Relaxed structures from a DFT study of an adlayer of Cp on Ir(211)

They can include metastable forms and reference structures, such as a clean host or a free molecule. Learned potentials proposed many of the starting structures, and made any amorphous part.

A slab (C40H40Ir120), relaxed in rev-vdW-DF2 with the first 60 atoms held:
200
Lattice="13.643 0 0 -2.7286 13.3674 0 0 0 27.5" pbc="T T F"
Ir 6.822 0 6
Ir -0.273 1.337 6
Ir 6.276 2.674 6
Ir -0.819 4.01 6
Ir 5.73 5.347 6
Ir -1.364 6.684 6
Ir 5.184 8.02 6
Ir -1.91 9.357 6
Ir 4.639 10.694 6
Ir -2.456 12.031 6
Ir 2.183 0.446 6.788
Ir 8.732 1.782 6.788
Ir 1.637 3.119 6.788
Ir 8.186 4.456 6.788
Ir 1.091 5.792 6.788
Ir 7.64 7.129 6.788
Ir 0.546 8.466 6.788
Ir 7.094 9.803 6.788
Ir 0 11.139 6.788
Ir 6.549 12.476 6.788
Ir 11.187 0.891 7.575
Ir 4.093 2.228 7.575
Ir 10.642 3.565 7.575
Ir 3.547 4.901 7.575
Ir 10.096 6.238 7.575
Ir 3.002 7.575 7.575
Ir 9.55 8.912 7.575
Ir 2.456 10.248 7.575
Ir 9.004 11.585 7.575
Ir 1.91 12.922 7.575
Ir 0 0 8.363
Ir 6.549 1.337 8.363
Ir -0.546 2.674 8.363
Ir 6.003 4.01 8.363
Ir -1.091 5.347 8.363
Ir 5.457 6.684 8.363
Ir -1.637 8.02 8.363
Ir 4.912 9.357 8.363
Ir -2.183 10.694 8.363
Ir 4.366 12.031 8.363
Ir 9.004 0.446 9.151
Ir 1.91 1.782 9.151
Ir 8.459 3.119 9.151
Ir 1.364 4.456 9.151
Ir 7.913 5.792 9.151
Ir 0.819 7.129 9.151
Ir 7.367 8.466 9.151
Ir 0.273 9.803 9.151
Ir 6.822 11.139 9.151
Ir -0.273 12.476 9.151
Ir 4.366 0.891 9.938
Ir 10.914 2.228 9.938
Ir 3.82 3.565 9.938
Ir 10.369 4.901 9.938
Ir 3.274 6.238 9.938
Ir 9.823 7.575 9.938
Ir 2.729 8.912 9.938
Ir 9.277 10.248 9.938
Ir 2.183 11.585 9.938
Ir 8.732 12.922 9.938
Ir 13.346 1.339 10.699
Ir 6.254 2.659 10.693
Ir 12.799 4.003 10.736
Ir 5.721 5.345 10.689
Ir 12.255 6.677 10.709
Ir 5.159 8.031 10.718
Ir 11.711 9.354 10.713
Ir 4.616 10.677 10.725
Ir 11.174 12.018 10.703
Ir 4.079 13.361 10.699
Ir 2.148 0.442 11.453
Ir 8.713 1.775 11.483
Ir 1.597 3.119 11.458
Ir 8.178 4.425 11.481
Ir 1.057 5.794 11.455
Ir 7.614 7.117 11.452
Ir 0.519 8.461 11.457
Ir 7.068 9.801 11.497
Ir -0.036 11.135 11.482
Ir 6.527 12.458 11.493
Ir 11.188 0.891 12.33
Ir 4.096 2.233 12.289
Ir 10.644 3.546 12.285
Ir 3.556 4.908 12.279
Ir 10.125 6.237 12.28
Ir 3.023 7.577 12.321
Ir 9.556 8.903 12.312
Ir 2.46 10.267 12.34
Ir 9.005 11.577 12.291
Ir 1.863 12.908 12.312
Ir 0.008 0.044 13.001
Ir 6.503 1.312 13.031
Ir 6.002 4.02 13.037
Ir 5.457 6.675 13.039
Ir 4.326 12.043 13.037
Ir -1.631 8.033 13.108
Ir 13.089 2.67 13.308
Ir -1.086 5.379 13.272
Ir 4.925 9.315 13.285
Ir 11.43 10.645 13.312
Ir 1.943 1.791 13.75
Ir 1.391 4.481 13.744
Ir 8.973 0.431 13.777
Ir 7.9 5.774 13.755
Ir 0.837 7.151 13.761
Ir 7.377 8.37 13.803
Ir 0.268 9.786 13.763
Ir -0.406 12.511 13.845
Ir 8.322 3.102 13.92
Ir 6.757 11.231 13.877
Ir 10.283 4.854 14.525
Ir 4.27 0.874 14.574
Ir 3.834 3.555 14.568
Ir 3.279 6.244 14.611
Ir 9.782 7.485 14.594
Ir 9.1 10.173 14.602
Ir 2.126 11.642 14.6
Ir 8.982 12.918 14.609
Ir 10.79 2.209 14.723
Ir 2.546 8.886 14.66
C 5.318 9.347 15.421
C -0.193 2.991 15.46
C 0.413 4.353 15.538
C -0.759 5.279 15.457
C -2.033 10.844 15.52
H 6.456 1.767 15.605
C 5.505 10.789 15.639
C -1.634 12.29 15.588
C 7.538 1.896 15.656
C 6.657 8.716 15.744
H 4.648 11.455 15.721
C 8.432 0.725 15.803
H 0.462 2.19 15.823
H -0.628 6.298 15.826
H -1.266 10.112 15.817
H 6.351 5.646 15.91
H 4.433 8.899 15.916
C 10.711 13.014 15.925
C 11.725 4.557 16.028
C 8.204 3.084 16.087
C 12.113 3.093 16.091
C 6.815 11.062 16.095
C 5.339 5.365 16.2
C 7.59 9.814 16.207
C 10.306 10.687 16.23
H 5.26 13.184 16.209
H 6.649 7.804 16.35
H 13.505 0.645 16.354
C 9.67 1.259 16.428
C 4.886 4.013 16.378
H 1.056 4.51 16.411
H -0.223 8.076 16.43
H -0.957 12.489 16.433
H 7.718 3.97 16.485
C 4.291 6.277 16.511
C 9.793 12.057 16.484
C 9.534 2.67 16.565
H 5.57 3.212 16.633
C 3.458 4.062 16.642
H 7.107 11.978 16.601
C 1.374 12.176 16.569
C 3.877 0.287 16.656
C 3.085 5.503 16.678
H 9.11 8.269 16.749
C 1.862 8.871 16.735
H 1.543 9.919 16.681
C 9.68 7.33 16.758
H 0.554 11.482 16.766
H 2.879 0.687 16.86
H 11.276 5.007 16.924
H 4.443 7.286 16.877
H 10.343 0.66 17.042
H 10.259 9.958 17.046
H 12.027 2.602 17.075
H 7.904 5.956 17.088
C 0.663 8.072 17.059
C 2.693 11.946 17.082
H 2.908 3.298 17.196
H 2.209 5.889 17.192
H 8.113 9.662 17.163
H 10.073 3.275 17.288
H 3.118 10.975 17.304
H 9.138 12.262 17.336
C 5.008 0.802 17.394
C 8.902 6.249 17.398
H 11.668 8.189 17.453
C 10.885 7.449 17.596
C 3.212 13.168 17.596
H 5.09 1.82 17.765
C 2.753 8.653 17.898
H 3.728 9.12 18.047
H 4.172 13.283 18.097
C 0.827 7.464 18.271
C 9.58 5.79 18.495
C 10.817 6.534 18.614
H 0.101 6.831 18.779
C 2.131 7.828 18.793
H 9.242 5.017 19.186
H 11.549 6.403 19.411
H 2.535 7.506 19.753

A slab (C45H45Ir120), relaxed in rev-vdW-DF2 with the first 60 atoms held:
210
Lattice="13.643 0 0 -2.7286 13.3674 0 0 0 27.5" pbc="T T F"
Ir 6.822 0 6
Ir -0.273 1.337 6
Ir 6.276 2.674 6
Ir -0.819 4.01 6
Ir 5.73 5.347 6
Ir -1.364 6.684 6
Ir 5.184 8.02 6
Ir -1.91 9.357 6
Ir 4.639 10.694 6
Ir -2.456 12.031 6
Ir 2.183 0.446 6.788
Ir 8.732 1.782 6.788
Ir 1.637 3.119 6.788
Ir 8.186 4.456 6.788
Ir 1.091 5.792 6.788
Ir 7.64 7.129 6.788
Ir 0.546 8.466 6.788
Ir 7.094 9.803 6.788
Ir 0 11.139 6.788
Ir 6.549 12.476 6.788
Ir 11.187 0.891 7.575
Ir 4.093 2.228 7.575
Ir 10.642 3.565 7.575
Ir 3.547 4.901 7.575
Ir 10.096 6.238 7.575
Ir 3.002 7.575 7.575
Ir 9.55 8.912 7.575
Ir 2.456 10.248 7.575
Ir 9.004 11.585 7.575
Ir 1.91 12.922 7.575
Ir 0 0 8.363
Ir 6.549 1.337 8.363
Ir -0.546 2.674 8.363
Ir 6.003 4.01 8.363
Ir -1.091 5.347 8.363
Ir 5.457 6.684 8.363
Ir -1.637 8.02 8.363
Ir 4.912 9.357 8.363
Ir -2.183 10.694 8.363
Ir 4.366 12.031 8.363
Ir 9.004 0.446 9.151
Ir 1.91 1.782 9.151
Ir 8.459 3.119 9.151
Ir 1.364 4.456 9.151
Ir 7.913 5.792 9.151
Ir 0.819 7.129 9.151
Ir 7.367 8.466 9.151
Ir 0.273 9.803 9.151
Ir 6.822 11.139 9.151
Ir -0.273 12.476 9.151
Ir 4.366 0.891 9.938
Ir 10.914 2.228 9.938
Ir 3.82 3.565 9.938
Ir 10.369 4.901 9.938
Ir 3.274 6.238 9.938
Ir 9.823 7.575 9.938
Ir 2.729 8.912 9.938
Ir 9.277 10.248 9.938
Ir 2.183 11.585 9.938
Ir 8.732 12.922 9.938
Ir 6.806 0.002 10.707
Ir 13.341 1.344 10.704
Ir 6.256 2.668 10.7
Ir 12.795 4.005 10.744
Ir 5.727 5.344 10.694
Ir 12.25 6.669 10.717
Ir 5.162 8.014 10.701
Ir 11.715 9.352 10.693
Ir 4.615 10.688 10.706
Ir 11.169 12.03 10.683
Ir 1.06 5.774 11.445
Ir 0.507 8.457 11.445
Ir 2.145 0.431 11.469
Ir 8.718 1.788 11.48
Ir 1.606 3.104 11.46
Ir 8.171 4.453 11.493
Ir 7.608 7.136 11.509
Ir 7.077 9.796 11.485
Ir -0.016 11.144 11.459
Ir 6.529 12.472 11.501
Ir 11.197 0.921 12.297
Ir 4.101 2.208 12.313
Ir 10.642 3.56 12.344
Ir 3.579 4.896 12.294
Ir 3.007 7.571 12.29
Ir 9.557 8.902 12.291
Ir 2.455 10.262 12.327
Ir 9.002 11.595 12.26
Ir 1.895 12.908 12.288
Ir 10.072 6.233 12.35
Ir 5.989 3.993 13.045
Ir 4.894 9.351 13.038
Ir 11.463 10.664 13.025
Ir 13.631 0.029 13.051
Ir 6.555 1.343 13.077
Ir 5.434 6.672 13.063
Ir 11.993 8.003 13.098
Ir 4.353 12.035 13.052
Ir -0.544 2.682 13.279
Ir -1.091 5.358 13.266
Ir 1.418 4.463 13.739
Ir 0.794 7.151 13.73
Ir 0.245 9.793 13.743
Ir 8.983 0.442 13.772
Ir 1.928 1.732 13.764
Ir 8.405 3.135 13.882
Ir 7.822 5.806 13.852
Ir 7.348 8.453 13.851
Ir 6.754 11.153 13.896
Ir -0.413 12.423 13.857
Ir 9.348 10.31 14.534
Ir 8.733 12.929 14.533
Ir 4.345 0.838 14.557
Ir 3.775 3.495 14.598
Ir 3.219 6.253 14.562
Ir 9.915 7.64 14.64
Ir 2.586 8.839 14.58
Ir 10.83 2.155 14.713
Ir 10.256 4.891 14.657
Ir 2.124 11.53 14.654
C -0.241 3.011 15.431
C -0.697 5.32 15.434
C 0.435 4.344 15.518
H 5.923 4.835 15.557
C 6.982 5.046 15.748
C 6.279 8.795 15.695
C 5.877 10.22 15.688
C -1.521 11.85 15.724
H 0.336 2.143 15.759
C 7.922 3.868 15.824
H -0.493 6.338 15.793
H 5.583 7.976 15.832
H 4.841 10.522 15.784
H 4.638 12.514 15.807
C 10.687 11.355 15.879
H 7.937 1.066 16.021
H -0.68 8.386 15.957
H -0.802 11.075 16.008
C 3.587 12.61 16.036
C 12.082 3.178 16.087
C 11.783 4.656 16.081
C 7.649 8.749 16.083
C 7.004 11.004 16.084
C 5.634 0.543 16.207
C 8.164 10.107 16.309
C 9.908 12.555 16.316
H 7.505 2.994 16.359
H 1.1 4.491 16.378
H 6.144 1.455 16.506
H 3.548 4.51 16.525
C 9.109 4.499 16.518
H 8.119 7.87 16.504
C 3.294 8.341 16.547
C -1.501 13.108 16.459
C 4.298 0.23 16.64
H 10.93 6.769 16.648
C 10.848 7.87 16.623
H 6.908 11.973 16.569
H 2.115 0.296 16.722
C 8.699 0.816 16.748
C 10.023 1.438 16.688
C 3.542 6.872 16.655
C -1.459 8.506 16.709
H 10.71 10.576 16.657
C 2.808 11.583 16.663
C 13.607 0.154 16.769
H 9.836 2.51 16.828
C 3.723 3.439 16.774
H 4.1 9.03 16.8
C 1.489 12.127 16.768
C 7.303 5.876 16.909
H 4.537 6.499 16.924
C 1.936 8.55 16.982
H 9.042 12.401 16.978
H 12.002 2.72 17.077
H 9.773 3.886 17.128
H 11.505 5.065 17.063
H 1.461 9.512 17.141
H 3.177 10.669 17.114
H 1.586 2.744 17.182
H 8.782 10.268 17.197
H 0.651 11.614 17.234
H 3.715 0.897 17.269
H 13.379 1.059 17.324
C 8.558 5.58 17.334
C 2.376 6.341 17.334
H 6.633 6.612 17.351
C 2.603 2.857 17.542
H 5.864 3.731 17.49
C 1.413 7.321 17.468
C 4.873 3.338 17.689
H 2.288 5.328 17.721
C 8.571 0.092 17.909
C 10.69 0.962 17.917
H 0.42 7.19 17.889
C 10.17 8.348 17.855
C -1.369 9.241 17.856
H 9.087 6.021 18.177
H 9.177 8.064 18.188
H -0.505 9.806 18.205
H 11.676 1.243 18.272
H 4.955 12.931 18.255
C 9.814 0.187 18.632
C 11.02 9.144 18.57
C 3.053 2.478 18.779
C 4.466 2.779 18.871
H 10.805 9.604 19.535
H 2.452 2.02 19.565
H 7.279 13.114 19.61
H 5.093 2.611 19.746

A slab (C45H45Ir120), relaxed in rev-vdW-DF2 with the first 60 atoms held:
210
Lattice="13.643 0 0 -2.7286 13.3674 0 0 0 27.5" pbc="T T F"
Ir 6.822 0 6
Ir -0.273 1.337 6
Ir 6.276 2.674 6
Ir -0.819 4.01 6
Ir 5.73 5.347 6
Ir -1.364 6.684 6
Ir 5.184 8.02 6
Ir -1.91 9.357 6
Ir 4.639 10.694 6
Ir -2.456 12.031 6
Ir 2.183 0.446 6.788
Ir 8.732 1.782 6.788
Ir 1.637 3.119 6.788
Ir 8.186 4.456 6.788
Ir 1.091 5.792 6.788
Ir 7.64 7.129 6.788
Ir 0.546 8.466 6.788
Ir 7.094 9.803 6.788
Ir 0 11.139 6.788
Ir 6.549 12.476 6.788
Ir 11.187 0.891 7.575
Ir 4.093 2.228 7.575
Ir 10.642 3.565 7.575
Ir 3.547 4.901 7.575
Ir 10.096 6.238 7.575
Ir 3.002 7.575 7.575
Ir 9.55 8.912 7.575
Ir 2.456 10.248 7.575
Ir 9.004 11.585 7.575
Ir 1.91 12.922 7.575
Ir 0 0 8.363
Ir 6.549 1.337 8.363
Ir -0.546 2.674 8.363
Ir 6.003 4.01 8.363
Ir -1.091 5.347 8.363
Ir 5.457 6.684 8.363
Ir -1.637 8.02 8.363
Ir 4.912 9.357 8.363
Ir -2.183 10.694 8.363
Ir 4.366 12.031 8.363
Ir 9.004 0.446 9.151
Ir 1.91 1.782 9.151
Ir 8.459 3.119 9.151
Ir 1.364 4.456 9.151
Ir 7.913 5.792 9.151
Ir 0.819 7.129 9.151
Ir 7.367 8.466 9.151
Ir 0.273 9.803 9.151
Ir 6.822 11.139 9.151
Ir -0.273 12.476 9.151
Ir 4.366 0.891 9.938
Ir 10.914 2.228 9.938
Ir 3.82 3.565 9.938
Ir 10.369 4.901 9.938
Ir 3.274 6.238 9.938
Ir 9.823 7.575 9.938
Ir 2.729 8.912 9.938
Ir 9.277 10.248 9.938
Ir 2.183 11.585 9.938
Ir 8.732 12.922 9.938
Ir 13.343 1.339 10.71
Ir 6.252 2.67 10.691
Ir 12.795 4.017 10.736
Ir 5.723 5.341 10.689
Ir 12.252 6.678 10.709
Ir 5.163 8.031 10.717
Ir 11.707 9.354 10.702
Ir 4.619 10.677 10.723
Ir 11.162 12.019 10.719
Ir 4.08 13.362 10.695
Ir 2.143 0.44 11.448
Ir 1.6 3.11 11.448
Ir 1.054 5.787 11.448
Ir 0.505 8.467 11.449
Ir 8.709 1.792 11.484
Ir 8.174 4.446 11.482
Ir 7.605 7.128 11.491
Ir 7.08 9.795 11.49
Ir -0.033 11.137 11.465
Ir 6.527 12.477 11.453
Ir 11.208 0.889 12.274
Ir 4.108 2.206 12.306
Ir 10.634 3.566 12.306
Ir 3.566 4.899 12.295
Ir 10.088 6.23 12.337
Ir 3.02 7.576 12.297
Ir 9.545 8.891 12.313
Ir 2.47 10.253 12.335
Ir 9.005 11.621 12.326
Ir 1.899 12.91 12.277
Ir 5.969 4.006 13.024
Ir 5.431 6.653 13.034
Ir 4.365 12.039 13.049
Ir 13.634 0.034 13.063
Ir 6.537 1.306 13.053
Ir 11.999 8.02 13.093
Ir 11.434 10.671 13.236
Ir -0.518 2.692 13.262
Ir 12.52 5.372 13.3
Ir 4.933 9.402 13.266
Ir 1.945 1.764 13.747
Ir 1.408 4.474 13.724
Ir 0.789 7.158 13.737
Ir 0.267 9.79 13.748
Ir 9.013 0.425 13.75
Ir 7.858 5.763 13.793
Ir 6.827 11.225 13.804
Ir -0.352 12.506 13.78
Ir 8.34 3.029 13.911
Ir 7.356 8.338 13.867
Ir 10.864 2.232 14.542
Ir 4.343 0.842 14.568
Ir 3.754 3.504 14.586
Ir 3.204 6.237 14.562
Ir 9.953 7.61 14.639
Ir 2.557 8.819 14.6
Ir 9.132 10.201 14.562
Ir 2.136 11.528 14.647
Ir 10.202 4.828 14.735
Ir 8.757 12.989 14.799
C -0.191 3.001 15.411
C 5.422 9.677 15.429
C -1.893 10.861 15.407
C 0.466 4.337 15.524
C -0.674 5.305 15.45
C -1.544 12.312 15.508
H 6.063 3.33 15.566
C 7.084 3.715 15.615
C 6.014 8.351 15.642
H 5.427 7.44 15.693
H -1.098 10.157 15.695
H 0.405 2.153 15.757
C 7.374 5.164 15.779
H -0.474 6.316 15.823
H 4.429 9.942 15.774
C 6.482 10.654 15.783
H 4.557 12.581 15.861
C 10.793 12.987 15.863
C 12.102 3.146 15.999
C 8.193 2.937 16.067
C 11.811 4.617 16.07
C 7.353 8.484 16.084
C 10.458 10.652 16.097
C 3.513 12.639 16.136
H 6.574 5.792 16.185
C 7.711 9.905 16.215
C 5.491 0.533 16.317
H -0.069 0.601 16.32
H -0.755 8.21 16.297
H -0.847 12.562 16.324
H 10.361 1.597 16.355
H 1.133 4.468 16.385
H 3.256 4.463 16.448
C 8.707 5.204 16.424
H 6.2 11.489 16.419
C 9.924 11.976 16.401
H 8.112 1.927 16.461
C 4.133 0.126 16.619
C 9.21 3.884 16.561
H 10.875 6.572 16.6
H 7.91 7.685 16.557
C 3.022 8.194 16.642
C 10.684 0.565 16.706
H 5.952 1.441 16.706
C 10.74 7.656 16.72
C 2.761 11.545 16.675
C 1.404 12.013 16.701
H 5.796 13.314 16.682
C 3.611 3.457 16.772
C 3.311 6.731 16.759
H 11.942 2.626 16.947
H 10.378 9.915 16.888
H 4.325 6.391 17.003
C -1.589 8.262 16.994
H 3.848 8.841 16.952
H 1.6 2.452 17.148
H 11.545 4.976 17.079
H 9.038 6.017 17.058
H 8.196 10.216 17.147
H 3.147 10.631 17.115
H 0.575 11.429 17.101
H 3.425 0.736 17.176
C 1.725 8.39 17.238
C 9.427 0.028 17.269
H 9.947 3.598 17.31
H 1.222 9.349 17.333
H 9.328 12.095 17.302
C 2.575 2.735 17.532
C 2.229 6.196 17.543
H 5.629 4.168 17.553
C 4.719 3.601 17.728
C 1.262 7.172 17.761
C 11.535 0.735 17.922
C 9.962 7.963 17.95
H 12.566 1.079 17.951
H 2.191 5.191 17.962
H 8.946 7.647 18.179
C -1.59 8.849 18.23
H 0.315 7.02 18.273
C 6.803 13.226 18.616
H -0.756 9.364 18.708
C 3.034 2.482 18.799
C 10.751 8.66 18.825
C 4.371 3.017 18.92
C 10.855 0.294 19.02
H 6.011 12.889 19.285
H 2.487 1.966 19.588
H 4.98 2.997 19.823
H 10.454 9 19.817
H 11.24 0.278 20.039

A slab (C45H45Ir120), relaxed in rev-vdW-DF2 with the first 60 atoms held:
210
Lattice="13.643 0 0 -2.7286 13.3674 0 0 0 27.5" pbc="T T F"
Ir 6.822 0 6
Ir -0.273 1.337 6
Ir 6.276 2.674 6
Ir -0.819 4.01 6
Ir 5.73 5.347 6
Ir -1.364 6.684 6
Ir 5.184 8.02 6
Ir -1.91 9.357 6
Ir 4.639 10.694 6
Ir -2.456 12.031 6
Ir 2.183 0.446 6.788
Ir 8.732 1.782 6.788
Ir 1.637 3.119 6.788
Ir 8.186 4.456 6.788
Ir 1.091 5.792 6.788
Ir 7.64 7.129 6.788
Ir 0.546 8.466 6.788
Ir 7.094 9.803 6.788
Ir 0 11.139 6.788
Ir 6.549 12.476 6.788
Ir 11.187 0.891 7.575
Ir 4.093 2.228 7.575
Ir 10.642 3.565 7.575
Ir 3.547 4.901 7.575
Ir 10.096 6.238 7.575
Ir 3.002 7.575 7.575
Ir 9.55 8.912 7.575
Ir 2.456 10.248 7.575
Ir 9.004 11.585 7.575
Ir 1.91 12.922 7.575
Ir 0 0 8.363
Ir 6.549 1.337 8.363
Ir -0.546 2.674 8.363
Ir 6.003 4.01 8.363
Ir -1.091 5.347 8.363
Ir 5.457 6.684 8.363
Ir -1.637 8.02 8.363
Ir 4.912 9.357 8.363
Ir -2.183 10.694 8.363
Ir 4.366 12.031 8.363
Ir 9.004 0.446 9.151
Ir 1.91 1.782 9.151
Ir 8.459 3.119 9.151
Ir 1.364 4.456 9.151
Ir 7.913 5.792 9.151
Ir 0.819 7.129 9.151
Ir 7.367 8.466 9.151
Ir 0.273 9.803 9.151
Ir 6.822 11.139 9.151
Ir -0.273 12.476 9.151
Ir 4.366 0.891 9.938
Ir 10.914 2.228 9.938
Ir 3.82 3.565 9.938
Ir 10.369 4.901 9.938
Ir 3.274 6.238 9.938
Ir 9.823 7.575 9.938
Ir 2.729 8.912 9.938
Ir 9.277 10.248 9.938
Ir 2.183 11.585 9.938
Ir 8.732 12.922 9.938
Ir 6.813 0.002 10.693
Ir 13.341 1.33 10.737
Ir 6.249 2.671 10.691
Ir 5.71 5.344 10.689
Ir 12.248 6.674 10.711
Ir 5.166 8.034 10.708
Ir 11.712 9.355 10.698
Ir 4.621 10.681 10.711
Ir 11.164 12.034 10.732
Ir 12.792 4.007 10.752
Ir 0.504 8.463 11.447
Ir -0.027 11.143 11.444
Ir 6.529 12.487 11.446
Ir 2.135 0.447 11.468
Ir 8.717 1.782 11.464
Ir 1.591 3.103 11.476
Ir 8.158 4.449 11.475
Ir 1.056 5.769 11.467
Ir 7.604 7.128 11.476
Ir 7.079 9.801 11.481
Ir 11.216 0.879 12.323
Ir 4.106 2.209 12.325
Ir 10.628 3.545 12.31
Ir 3.517 4.9 12.318
Ir 10.071 6.217 12.343
Ir 3.014 7.572 12.279
Ir 9.568 8.874 12.297
Ir 2.466 10.245 12.299
Ir 9.014 11.622 12.311
Ir 1.926 12.922 12.271
Ir 6.553 1.354 13.039
Ir 5.963 3.999 13.033
Ir 5.416 6.664 13.02
Ir 4.368 12.046 13.043
Ir 11.997 8.008 13.098
Ir 13.082 2.679 13.229
Ir -1.084 5.381 13.221
Ir 11.462 10.676 13.181
Ir 4.914 9.404 13.265
Ir 0.024 0.017 13.387
Ir 8.962 0.446 13.742
Ir 0.803 7.175 13.735
Ir 0.285 9.788 13.746
Ir -0.231 12.482 13.746
Ir 1.978 1.772 13.778
Ir 8.353 3.152 13.841
Ir 7.808 5.785 13.816
Ir 7.345 8.359 13.812
Ir 6.799 11.227 13.769
Ir 1.396 4.463 13.882
Ir 9.134 10.212 14.508
Ir 2.203 11.567 14.549
Ir 4.406 0.894 14.649
Ir 10.665 2.156 14.612
Ir 3.816 3.554 14.637
Ir 10.226 4.83 14.628
Ir 3.272 6.284 14.556
Ir 9.911 7.59 14.643
Ir 2.572 8.858 14.586
Ir 8.662 12.911 14.778
C -1.749 10.709 15.324
C 12.849 3.067 15.411
C -0.904 5.434 15.39
C 5.404 9.61 15.412
H 5.899 4.987 15.527
C -1.158 12.072 15.523
C -2.347 12.988 15.532
C 6.087 8.329 15.602
H -1.117 9.857 15.627
C 0.556 3.626 15.68
C 0.488 5.048 15.727
C 6.97 5.119 15.72
H 5.565 7.38 15.663
C 6.414 10.662 15.74
H 7.276 0.628 15.829
C 7.809 3.863 15.752
C 11.909 4.244 15.765
H -1.233 6.389 15.781
H 4.42 9.768 15.835
C 10.549 10.719 15.939
H 0.53 0.593 16.022
H 12.729 2.15 15.993
C 7.421 8.554 16.013
C 6.3 0.232 16.096
C 10.187 12.149 16.082
H 1.273 3.036 16.23
H 7.275 3.022 16.233
C 7.695 9.981 16.152
H 6.076 11.518 16.322
C 3.293 12.168 16.259
H 1.102 5.675 16.369
H 8.053 7.788 16.435
H -0.509 12.141 16.404
C 9.045 4.366 16.465
H -0.868 8.002 16.478
C 5.218 1.001 16.615
H 2.822 4.506 16.635
H 4.079 11.479 16.562
C 1.896 12.061 16.631
C 4.112 0.083 16.719
C 10.374 1.756 16.748
C 2.738 8.551 16.706
C 11.202 0.55 16.808
C 3.513 3.673 16.841
H 11.664 4.232 16.846
H 10.539 6.551 16.758
C 10.555 7.656 16.813
H 10.397 10.109 16.829
H 5.289 2.017 16.996
H 9.653 3.65 16.984
C 7.338 5.826 16.956
H 4.381 6.998 17.012
C 3.313 7.2 16.984
H 12.246 0.719 17.071
C 11.907 8.169 17.109
H 3.359 9.387 17.066
H 8.211 10.278 17.068
H 9.929 12.352 17.124
H 3.173 0.339 17.194
H 10.879 2.623 17.181
H 1.483 11.257 17.24
H 0.727 9.356 17.305
C 9.103 1.387 17.356
H 5.284 4.965 17.421
C 8.553 5.399 17.373
C 1.432 8.531 17.353
C 7.69 12.902 17.433
H 1.993 2.051 17.458
H 8.266 2.057 17.535
H 6.71 6.549 17.476
C 9.144 0.061 17.74
C 2.866 2.65 17.707
C 4.627 4.15 17.683
H 8.042 11.923 17.733
C 2.423 6.547 17.852
C 1.263 7.344 18.038
C 9.757 8.155 17.964
H 8.716 7.932 18.173
H 5.601 12.879 18.214
H 2.6 5.59 18.34
H 9.083 5.721 18.267
C -1.743 8.882 18.278
H 0.384 7.054 18.609
H -0.894 9.379 18.746
C 10.56 8.865 18.813
C 3.529 2.561 18.898
C 4.636 3.492 18.881
H 3.274 1.897 19.723
H 5.337 3.662 19.698
H 10.248 9.32 19.754
